Relaxed surfaces of Gd3CsO6Cu2 (R-3m)

Miller indices refer to the conventional cell with roughly a = 3.6 Å, c = 54.8 Å. A slab's termination, or an adsorbate's site, needn't be the most stable one. Unless it was free, the lattice is the bulk crystal's, which may come from another functional.

A (10-14) slab (8 Cs, 16 Cu, 24 Gd and 48 O atoms), relaxed in r2SCAN+rVV10+U:
96
Lattice="7.1631 0 0 3.5815 18.6864 0 0 0 29.5376" pbc="T T F"
O 3.583 3.82 8.448
O 7.165 3.82 8.448
Cu 3.583 2.044 8.81
Cu 7.164 2.044 8.81
O 3.582 0.257 9.132
O 7.164 0.257 9.132
Gd 1.792 4.832 9.236
Gd 5.374 4.833 9.236
Cs 1.791 8.751 9.68
Cs 5.372 8.753 9.679
O 3.582 6.323 9.913
O 7.163 6.323 9.913
Gd 5.373 18.278 10.212
Gd 8.955 18.279 10.212
O 3.581 11.01 10.875
O 7.163 11.01 10.876
O 1.792 4.379 11.397
O 5.374 4.38 11.397
O 3.582 17.233 11.408
O 7.163 17.233 11.408
Gd 5.372 12.257 11.492
Gd 8.953 12.258 11.492
Cu 1.792 2.593 11.747
Cu 5.374 2.594 11.747
Cu 3.581 15.463 11.812
Cu 7.162 15.463 11.812
O 1.792 0.799 12.078
O 5.373 0.799 12.077
Gd 3.583 5.697 12.119
Gd 7.164 5.697 12.119
O 3.58 13.669 12.1
O 7.162 13.669 12.1
O 1.791 6.935 12.934
O 5.373 6.935 12.935
Cs 3.582 9.288 13.212
Cs 7.163 9.288 13.212
Gd 3.582 18.589 13.274
Gd 7.163 18.588 13.274
O 5.372 11.808 13.638
O 8.954 11.809 13.638
O 3.583 5.022 14.352
O 7.165 5.022 14.352
Gd 3.581 13.176 14.383
Gd 7.162 13.175 14.383
O 5.372 17.91 14.542
O 8.954 17.91 14.542
Cu 3.582 3.239 14.649
Cu 7.164 3.239 14.649
Cu 5.371 16.134 14.889
Cu 8.953 16.133 14.889
O 3.582 1.463 14.996
O 7.163 1.463 14.995
Gd 1.792 6.197 15.155
Gd 5.373 6.197 15.155
O 5.371 14.351 15.186
O 8.952 14.351 15.186
O 3.582 7.564 15.9
O 7.163 7.564 15.9
Gd 1.79 0.784 16.263
Gd 5.372 0.784 16.263
Cs 5.372 10.085 16.326
Cs 8.954 10.085 16.326
O 3.581 12.438 16.603
O 7.163 12.438 16.603
O 1.792 5.704 17.438
O 5.374 5.704 17.438
Gd 5.371 13.676 17.418
Gd 8.953 13.676 17.418
O 3.581 18.574 17.46
O 7.162 18.574 17.46
Cu 1.791 3.91 17.725
Cu 5.373 3.91 17.725
Cu 3.58 16.779 17.79
Cu 7.162 16.78 17.79
Gd 3.582 7.115 18.046
Gd 7.164 7.115 18.046
O 1.791 2.14 18.13
O 5.372 2.14 18.13
O 3.58 14.993 18.14
O 7.161 14.993 18.141
O 1.791 8.363 18.662
O 5.373 8.362 18.662
Gd 3.58 1.094 19.325
Gd 7.162 1.094 19.325
O 5.372 13.05 19.624
O 8.954 13.05 19.624
Cs 3.581 10.62 19.859
Cs 7.163 10.622 19.857
Gd 3.58 14.54 20.302
Gd 7.162 14.54 20.302
O 1.79 0.429 20.405
O 5.371 0.429 20.405
Cu 5.371 17.329 20.728
Cu 8.953 17.329 20.727
O 5.371 15.553 21.09
O 8.952 15.553 21.09

A (10-11) slab (8 Cs, 16 Cu, 24 Gd and 48 O atoms), relaxed in r2SCAN+rVV10+U:
96
Lattice="7.1631 0 0 -1.7908 18.2523 0 0 0 28.7669" pbc="T T F"
Cs 5.372 10.891 7.184
O 1.79 4.989 8.562
O 5.372 4.992 8.564
O 1.786 1.375 8.738
O 5.376 1.378 8.74
Cu 1.786 3.185 8.655
Cu 5.376 3.187 8.656
O -0.092 11.91 9.185
O 3.673 11.91 9.185
Gd 0.002 5.828 9.557
Gd 3.578 5.828 9.556
Gd -0.001 0.599 9.755
Gd 3.581 0.617 9.755
Gd 1.79 12.781 10.093
Gd 5.372 12.955 10.2
O 1.79 7.16 10.444
O 5.372 7.177 10.424
O 0.007 17.664 10.771
O 3.574 17.663 10.769
Cs 0 9.502 10.886
Cs 3.581 9.502 10.886
Cu 0.059 15.873 10.985
Cu 3.522 15.872 10.984
O 0.076 14.073 11.075
O 3.505 14.073 11.075
O -0.003 5.102 11.65
O 3.584 5.105 11.65
O -0.001 1.477 11.799
O 3.582 1.483 11.806
Cu -0.004 3.294 11.762
Cu 3.585 3.298 11.768
O 1.79 11.874 12.12
O 5.372 11.936 12.149
Gd 5.372 6.301 12.544
Gd 1.79 6.289 12.556
Gd 1.791 0.417 12.843
Gd 5.372 0.413 12.843
Gd 0.014 13.092 13.152
Gd 3.566 13.092 13.152
O -0.003 7.437 13.518
O 3.584 7.436 13.518
O 1.79 17.785 13.985
O 5.373 17.784 13.984
O 1.79 14.16 14.121
O 5.372 14.159 14.096
Cu 1.79 15.973 14.069
Cu 5.372 15.971 14.063
Cs 1.79 9.731 14.388
Cs 5.372 9.75 14.377
O 5.372 5.321 14.643
Cu 1.79 3.51 14.7
Cu 5.372 3.508 14.694
O 1.79 5.322 14.668
O 1.79 1.697 14.78
O 5.373 1.695 14.779
O 0.002 12.044 15.246
O 3.578 12.045 15.246
Gd -0.015 6.389 15.612
Gd 3.596 6.388 15.612
Gd -0.001 0.812 15.921
Gd 3.581 0.815 15.921
Gd 1.79 13.179 16.22
Gd 5.372 13.192 16.208
O 1.79 7.544 16.615
O 5.372 7.607 16.644
Cu 0.003 16.187 17.003
Cu 3.577 16.183 16.996
O 0.001 18.004 16.964
O 3.58 17.998 16.958
O 0.002 14.379 17.114
O 3.578 14.376 17.114
O -0.077 5.408 17.689
O 3.657 5.408 17.689
Cu -0.061 3.608 17.779
Cu 3.641 3.609 17.78
Cs -0.001 9.978 17.878
Cs 3.581 9.978 17.879
O -0.008 1.817 17.993
O 3.588 1.818 17.994
O 1.79 12.304 18.339
O 5.372 12.32 18.319
Gd 1.79 6.526 18.564
Gd 5.372 6.7 18.671
Gd 1.79 0.63 19.009
Gd 5.372 0.612 19.009
Gd -0.003 13.652 19.207
Gd 3.584 13.652 19.208
O 0.091 7.571 19.579
O 3.489 7.571 19.579
O 1.786 18.103 20.024
O 5.376 18.105 20.025
Cu 1.786 16.293 20.107
Cu 5.376 16.296 20.108
O 1.79 14.489 20.2
O 5.372 14.491 20.202
Cs 1.791 8.59 21.58

A (01-12) slab (8 Cs, 16 Cu, 24 Gd and 48 O atoms), relaxed in r2SCAN+rVV10+U:
96
Lattice="7.1631 0 0 0 18.3399 0 0 0 29.2238" pbc="T T F"
O 0.002 11.262 8.464
O 3.583 11.262 8.464
O 0 0.922 9.275
O 3.582 0.922 9.275
Gd 1.794 12.208 9.303
Gd 5.376 12.208 9.303
Cs 0.02 8.83 9.377
Cs 3.601 8.83 9.377
Cu 3.58 2.723 9.455
Cu 7.161 2.723 9.455
O 3.579 4.527 9.654
O 7.16 4.527 9.654
Gd 1.791 18.266 10.075
Gd 5.373 18.266 10.075
O 0.002 13.299 10.462
O 3.583 13.299 10.462
Cu 0 15.087 10.724
Cu 3.582 15.087 10.724
Gd 1.787 5.065 10.847
Gd 5.369 5.065 10.847
O -0.001 16.897 10.843
O 3.581 16.897 10.843
O 1.796 10.909 11.133
O 5.377 10.909 11.133
O 3.578 6.274 11.904
O 7.16 6.274 11.904
O 1.791 0.41 12.243
O 5.373 0.41 12.243
Gd 0.003 11.962 12.298
Gd 3.584 11.962 12.298
Cu 1.789 2.201 12.561
Cu 5.371 2.201 12.561
O 1.788 4.002 12.781
O 5.37 4.002 12.781
Cs 1.793 8.458 12.909
Cs 5.375 8.458 12.909
Gd 0 17.501 13.065
Gd 3.582 17.501 13.065
O 1.793 12.855 13.44
O 5.375 12.855 13.44
Cu 1.792 14.646 13.761
Cu 5.373 14.646 13.761
Gd 3.579 5.034 13.881
Gd 7.16 5.034 13.881
O 1.791 16.443 14.05
O 5.372 16.443 14.05
O 0.003 10.585 14.234
O 3.585 10.585 14.234
O 1.788 6.006 14.99
O 5.369 6.006 14.99
O 0 0.148 15.174
O 3.582 0.148 15.174
Gd 1.794 11.557 15.343
Gd 5.375 11.557 15.343
Cu 3.581 1.945 15.463
Cu 7.162 1.945 15.463
O 3.579 3.736 15.784
O 7.161 3.736 15.784
Gd 1.791 17.43 16.159
Gd 5.372 17.43 16.159
Cs 3.579 8.133 16.315
Cs 7.161 8.133 16.315
O 0.003 12.589 16.443
O 3.584 12.589 16.443
Cu 0.002 14.391 16.662
Cu 3.583 14.391 16.662
Gd 1.788 4.63 16.926
Gd 5.37 4.63 16.926
O 0 16.182 16.98
O 3.581 16.182 16.98
O 1.794 10.318 17.32
O 5.376 10.318 17.32
O 3.577 5.682 18.091
O 7.158 5.682 18.091
Gd 0.004 11.526 18.377
Gd 3.585 11.526 18.377
O 1.791 18.034 18.38
O 5.373 18.034 18.38
Cu 1.79 1.505 18.5
Cu 5.372 1.505 18.5
O 1.789 3.292 18.762
O 5.37 3.292 18.762
Gd 0 16.666 19.149
Gd 3.581 16.666 19.149
O 1.794 12.065 19.57
O 5.375 12.065 19.57
Cs 1.771 7.762 19.847
Cs 5.353 7.762 19.847
Cu 1.792 13.868 19.769
Cu 5.374 13.868 19.769
Gd 3.578 4.383 19.921
Gd 7.16 4.383 19.921
O 1.791 15.669 19.949
O 5.372 15.669 19.949
O 1.789 5.33 20.76
O 5.371 5.33 20.76
